Relaxed structures: P63/mmc Hf(0001) on R3m MoS2(0001)

1 cell of Hf(0001) on 1 of MoS2(0001), with [1-210] along [1-210]; the film is strained by −0.2% and −0.2% in the plane and +0.1% along its normal. The learned potential PET-MAD placed the film on the substrate, for up to three pairs of terminations. DFT then relaxed up to 6 Å on each side of the interface, with the rest of the substrate held and the rest of the film rigid, and the same atoms of each slab alone.

The interface (Hf5Mo4S8), relaxed in r2SCAN+rVV10:
17
Lattice="3.1776 0 0 -1.5888 2.7519 0 0 0 48" pbc="T T F"
S 1.587 0.927 7.312
Mo -0.003 0.009 8.866
S 1.587 0.928 10.42
S 0 0 13.455
Mo 0 1.835 15.009
S 0 0 16.565
S 0 1.835 19.658
Mo 1.589 0.917 21.212
S 0 1.835 22.767
S 1.606 0.917 25.762
Mo -1.571 2.751 27.283
S 1.599 0.922 29.003
Hf 0.012 0.003 30.743
Hf 0.003 1.844 33.221
Hf -0.004 0.015 35.727
Hf -0.003 1.848 38.291
Hf -0.005 0.011 40.714

The strained slab of P63/mmc Hf(0001) alone (Hf5), relaxed in r2SCAN+rVV10:
5
Lattice="3.1776 0 0 -1.5888 2.7519 0 0 0 23.04" pbc="T T F"
Hf -1.547 2.748 6.589
Hf 0.026 1.839 8.953
Hf 0.017 0.012 11.516
Hf 0.017 1.845 14.079
Hf 0.015 0.008 16.503
